Relaxed structures from a DFT study of a single Ru adatom on Ru(0001) with Mg in a quarter of its top layer

They can include metastable forms and reference structures, such as a clean host or a free molecule. Learned potentials proposed many of the starting structures, and made any amorphous part.

A clean slab (Mg4Ru60, net moment 1.2 μB), relaxed in r2SCAN+rVV10 with the first 32 atoms held:
64
Lattice="10.7864 0 0 5.3932 9.3413 0 0 0 21.9" pbc="T T F"
Ru 0.001 0 2
Ru 2.697 0 2
Ru 5.394 0 2
Ru 8.091 0 2
Ru 1.349 2.335 2
Ru 4.046 2.335 2
Ru 6.742 2.335 2
Ru 9.439 2.335 2
Ru 2.697 4.671 2
Ru 5.394 4.671 2
Ru 8.091 4.671 2
Ru 10.787 4.671 2
Ru 4.046 7.006 2
Ru 6.742 7.006 2
Ru 9.439 7.006 2
Ru 12.135 7.006 2
Ru 2.697 1.557 4.127
Ru 5.394 1.557 4.127
Ru 8.091 1.557 4.127
Ru 10.787 1.557 4.127
Ru 4.046 3.892 4.127
Ru 6.742 3.892 4.127
Ru 9.439 3.892 4.127
Ru 12.135 3.892 4.127
Ru 5.394 6.228 4.127
Ru 8.091 6.228 4.127
Ru 10.787 6.228 4.127
Ru 13.484 6.228 4.127
Ru 6.742 8.563 4.127
Ru 9.439 8.563 4.127
Ru 12.135 8.563 4.127
Ru 14.832 8.563 4.127
Ru 2.697 0.018 6.246
Ru 5.394 0.016 6.237
Ru 8.091 0.018 6.246
Ru 10.787 0.016 6.237
Ru 1.383 2.321 6.226
Ru 4.011 2.321 6.226
Ru 6.777 2.321 6.226
Ru 9.404 2.321 6.226
Ru 5.394 4.688 6.246
Ru 8.091 4.686 6.237
Ru 10.787 4.688 6.246
Ru 13.484 4.686 6.237
Ru 4.08 6.991 6.226
Ru 6.708 6.991 6.226
Ru 9.473 6.991 6.226
Ru 12.101 6.991 6.226
Ru 5.394 1.63 8.273
Ru 10.787 1.63 8.273
Ru 3.968 3.821 8.296
Ru 6.82 3.821 8.296
Ru 9.361 3.821 8.296
Ru 12.213 3.821 8.296
Ru 8.091 6.3 8.273
Ru 13.484 6.3 8.273
Ru 6.664 8.492 8.296
Ru 9.517 8.492 8.296
Ru 12.057 8.492 8.296
Ru 14.91 8.492 8.296
Mg 2.697 1.424 8.93
Mg 8.091 1.424 8.93
Mg 5.394 6.095 8.93
Mg 10.787 6.095 8.93

A clean slab (Mg4Ru60), relaxed in PBEsol with the first 32 atoms held:
64
Lattice="10.7644 0 0 5.3822 9.3222 0 0 0 21.8553" pbc="T T F"
Ru 0.001 0 1.996
Ru 2.692 0 1.996
Ru 5.383 0 1.996
Ru 8.074 0 1.996
Ru 1.346 2.33 1.996
Ru 4.037 2.33 1.996
Ru 6.729 2.33 1.996
Ru 9.42 2.33 1.996
Ru 2.692 4.661 1.996
Ru 5.383 4.661 1.996
Ru 8.074 4.661 1.996
Ru 10.765 4.661 1.996
Ru 4.037 6.992 1.996
Ru 6.729 6.992 1.996
Ru 9.42 6.992 1.996
Ru 12.111 6.992 1.996
Ru 2.692 1.554 4.118
Ru 5.383 1.554 4.118
Ru 8.074 1.554 4.118
Ru 10.765 1.554 4.118
Ru 4.037 3.884 4.118
Ru 6.729 3.884 4.118
Ru 9.42 3.884 4.118
Ru 12.111 3.884 4.118
Ru 5.383 6.215 4.118
Ru 8.074 6.215 4.118
Ru 10.765 6.215 4.118
Ru 13.456 6.215 4.118
Ru 6.729 8.545 4.118
Ru 9.42 8.545 4.118
Ru 12.111 8.545 4.118
Ru 14.802 8.545 4.118
Ru 2.692 0.019 6.233
Ru 5.383 0.013 6.222
Ru 8.074 0.019 6.233
Ru 10.765 0.013 6.222
Ru 1.378 2.316 6.216
Ru 4.006 2.316 6.216
Ru 6.76 2.316 6.216
Ru 9.389 2.316 6.216
Ru 5.383 4.68 6.233
Ru 8.074 4.674 6.222
Ru 10.765 4.68 6.233
Ru 13.456 4.674 6.222
Ru 4.069 6.977 6.216
Ru 6.697 6.977 6.216
Ru 9.451 6.977 6.216
Ru 12.08 6.977 6.216
Ru 5.383 1.613 8.259
Ru 10.765 1.613 8.259
Ru 3.978 3.829 8.276
Ru 6.788 3.829 8.276
Ru 9.36 3.829 8.276
Ru 12.17 3.829 8.276
Ru 8.074 6.274 8.259
Ru 13.456 6.274 8.259
Ru 6.669 8.491 8.276
Ru 9.479 8.491 8.276
Ru 12.051 8.491 8.276
Ru 14.861 8.491 8.276
Mg 2.692 1.453 8.903
Mg 8.074 1.453 8.903
Mg 5.383 6.114 8.903
Mg 10.765 6.114 8.903

A clean slab (Mg4Ru60), relaxed in RPBE with the first 32 atoms held:
64
Lattice="10.9376 0 0 5.4688 9.4723 0 0 0 22.207" pbc="T T F"
Ru 0.001 0 2.028
Ru 2.735 0 2.028
Ru 5.47 0 2.028
Ru 8.204 0 2.028
Ru 1.368 2.368 2.028
Ru 4.102 2.368 2.028
Ru 6.837 2.368 2.028
Ru 9.571 2.368 2.028
Ru 2.735 4.736 2.028
Ru 5.47 4.736 2.028
Ru 8.204 4.736 2.028
Ru 10.938 4.736 2.028
Ru 4.102 7.104 2.028
Ru 6.837 7.104 2.028
Ru 9.571 7.104 2.028
Ru 12.306 7.104 2.028
Ru 2.735 1.579 4.184
Ru 5.47 1.579 4.184
Ru 8.204 1.579 4.184
Ru 10.938 1.579 4.184
Ru 4.102 3.947 4.184
Ru 6.837 3.947 4.184
Ru 9.571 3.947 4.184
Ru 12.306 3.947 4.184
Ru 5.47 6.315 4.184
Ru 8.204 6.315 4.184
Ru 10.938 6.315 4.184
Ru 13.673 6.315 4.184
Ru 6.837 8.683 4.184
Ru 9.571 8.683 4.184
Ru 12.306 8.683 4.184
Ru 15.04 8.683 4.184
Ru 2.735 0.016 6.329
Ru 5.47 0.016 6.325
Ru 8.204 0.016 6.329
Ru 10.938 0.016 6.325
Ru 1.403 2.355 6.311
Ru 4.068 2.355 6.311
Ru 6.872 2.355 6.311
Ru 9.536 2.355 6.311
Ru 5.47 4.752 6.329
Ru 8.204 4.752 6.325
Ru 10.938 4.752 6.329
Ru 13.673 4.752 6.325
Ru 4.137 7.091 6.311
Ru 6.802 7.091 6.311
Ru 9.606 7.091 6.311
Ru 12.271 7.091 6.311
Ru 5.47 1.656 8.388
Ru 10.938 1.656 8.388
Ru 4.025 3.878 8.413
Ru 6.914 3.878 8.413
Ru 9.494 3.878 8.413
Ru 12.383 3.878 8.413
Ru 8.204 6.393 8.388
Ru 13.673 6.393 8.388
Ru 6.76 8.614 8.413
Ru 9.648 8.614 8.413
Ru 12.228 8.614 8.413
Ru 15.117 8.614 8.413
Mg 2.735 1.452 9.018
Mg 8.204 1.452 9.018
Mg 5.47 6.188 9.018
Mg 10.938 6.188 9.018
